Relaxed structures: P63/mmc CrSb(10-10) on Fm-3m LiF(100)

2 cells of CrSb(10-10) on 6 of LiF(100), with [0001] along [011]; the film is strained by +2.0% and +1.1% in the plane and −1.7% along its normal. The learned potential PET-MAD placed the film on the substrate, for up to three pairs of terminations. DFT then relaxed up to 6 Å on each side of the interface, with the rest of the substrate held and the rest of the film rigid, and the same atoms of each slab alone.

The interface (16 Cr, 54 F, 54 Li and 16 Sb atoms), relaxed in r2SCAN+rVV10:
140
Lattice="5.6093 0 0 0 8.4139 0 0 0 44.8" pbc="T T F"
F 1.407 1.402 6.529
F 4.212 1.402 6.529
F 1.407 4.207 6.529
F 4.212 4.207 6.529
F 1.407 7.011 6.529
F 4.212 7.011 6.529
Li 0.002 2.803 6.611
Li 2.806 2.803 6.611
Li 0.002 5.607 6.611
Li 2.806 5.607 6.611
Li 0.002 8.412 6.611
Li 2.806 8.412 6.611
Li 1.407 1.404 8.544
Li 4.211 1.404 8.544
Li 1.407 4.209 8.544
Li 4.211 4.209 8.544
Li 1.407 7.013 8.544
Li 4.211 7.013 8.544
F 0.003 -0.001 8.555
F 2.807 -0.001 8.555
F 0.003 2.804 8.555
F 2.807 2.804 8.555
F 0.003 5.609 8.555
F 2.807 5.609 8.555
Li 0 0 10.544
Li 2.805 0 10.544
F 1.402 1.402 10.544
F 4.207 1.402 10.544
Li 0 2.805 10.544
Li 2.805 2.805 10.544
F 1.402 4.207 10.544
F 4.207 4.207 10.544
Li 0 5.609 10.544
Li 2.805 5.609 10.544
F 1.402 7.012 10.544
F 4.207 7.012 10.544
F 0 0 12.527
F 2.805 0 12.527
Li 1.402 1.402 12.527
Li 4.207 1.402 12.527
F 0 2.805 12.527
F 2.805 2.805 12.527
Li 1.402 4.207 12.527
Li 4.207 4.207 12.527
F 0 5.609 12.527
F 2.805 5.609 12.527
Li 1.402 7.012 12.527
Li 4.207 7.012 12.527
Li 0 0 14.511
Li 2.805 0 14.511
F 1.402 1.402 14.511
F 4.207 1.402 14.511
Li 0 2.805 14.511
Li 2.805 2.805 14.511
F 1.402 4.207 14.511
F 4.207 4.207 14.511
Li 0 5.609 14.511
Li 2.805 5.609 14.511
F 1.402 7.012 14.511
F 4.207 7.012 14.511
F 0 0 16.494
F 2.805 0 16.494
Li 1.402 1.402 16.494
Li 4.207 1.402 16.494
F 0 2.805 16.494
F 2.805 2.805 16.494
Li 1.402 4.207 16.494
Li 4.207 4.207 16.494
F 0 5.609 16.494
F 2.805 5.609 16.494
Li 1.402 7.012 16.494
Li 4.207 7.012 16.494
Li 2.805 0 18.476
Li 5.607 0 18.475
F 1.403 1.403 18.477
F 4.207 1.403 18.477
Li 2.804 2.805 18.473
Li 5.607 2.806 18.474
F 1.402 4.207 18.477
F 4.207 4.208 18.477
Li 2.802 5.61 18.477
Li 5.608 5.61 18.476
F 1.402 7.012 18.481
F 4.206 7.012 18.478
F 2.809 0 20.46
F 5.606 0 20.46
Li 1.403 1.403 20.458
Li 4.206 1.403 20.475
F 2.808 2.805 20.454
F 5.605 2.806 20.454
Li 1.401 4.206 20.463
Li 4.207 4.208 20.474
F 2.807 5.611 20.46
F 5.604 5.611 20.46
Li 1.4 7.012 20.479
Li 4.204 7.01 20.463
Li 2.825 2.808 22.416
Li 5.591 2.805 22.417
F 1.401 4.202 22.449
Li 2.818 5.623 22.419
Li 5.592 5.622 22.416
Li 2.819 8.406 22.416
Li 5.594 8.404 22.416
F 1.403 1.408 22.451
F 4.207 1.405 22.476
F 4.206 4.207 22.476
F 1.401 7.012 22.458
F 4.206 7.013 22.48
Sb 1.379 0.721 25.509
Sb 1.384 4.923 25.509
Cr 0.008 2.823 26.596
Cr 2.754 2.821 26.597
Cr 0.003 7.028 26.589
Cr 2.759 7.03 26.59
Sb 4.187 0.72 27.671
Sb 4.184 4.925 27.671
Sb 1.38 2.822 28.991
Sb 1.38 7.029 28.982
Cr 2.799 0.718 30.117
Cr 5.572 0.718 30.118
Cr 2.799 4.926 30.117
Cr 5.571 4.926 30.117
Sb 4.185 2.822 31.303
Sb 4.185 7.029 31.303
Sb 1.38 0.719 32.484
Sb 1.38 4.926 32.484
Cr 2.783 2.822 33.664
Cr 5.587 2.822 33.664
Cr 2.783 7.029 33.664
Cr 5.587 7.029 33.664
Sb 4.185 0.719 34.845
Sb 4.185 4.926 34.845
Sb 1.38 2.822 36.026
Sb 1.38 7.029 36.026
Cr 2.783 0.719 37.207
Cr 5.587 0.719 37.207
Cr 2.783 4.926 37.207
Cr 5.587 4.926 37.207
Sb 4.185 2.822 38.388
Sb 4.185 7.029 38.388

The strained slab of P63/mmc CrSb(10-10) alone (16 Cr and 16 Sb atoms), relaxed in r2SCAN+rVV10:
32
Lattice="5.6093 0 0 0 8.4139 0 0 0 26.88" pbc="T T F"
Sb 1.381 0.718 7.025
Sb 1.381 4.925 7.025
Cr 0.005 2.822 8.138
Cr 2.757 2.822 8.138
Cr 0.005 7.029 8.138
Cr 2.757 7.029 8.138
Sb 4.186 0.718 9.217
Sb 4.186 4.925 9.217
Sb 1.381 2.822 10.53
Sb 1.381 7.029 10.53
Cr 2.795 0.718 11.663
Cr 5.576 0.718 11.663
Cr 2.795 4.925 11.663
Cr 5.576 4.925 11.663
Sb 4.185 2.822 12.85
Sb 4.185 7.029 12.85
Sb 1.381 0.718 14.03
Sb 1.381 4.925 14.03
Cr 2.783 2.822 15.211
Cr 5.588 2.822 15.211
Cr 2.783 7.029 15.211
Cr 5.588 7.029 15.211
Sb 4.185 0.718 16.392
Sb 4.185 4.925 16.392
Sb 1.381 2.822 17.573
Sb 1.381 7.029 17.573
Cr 2.783 0.718 18.754
Cr 5.588 0.718 18.754
Cr 2.783 4.925 18.754
Cr 5.588 4.925 18.754
Sb 4.185 2.822 19.935
Sb 4.185 7.029 19.935
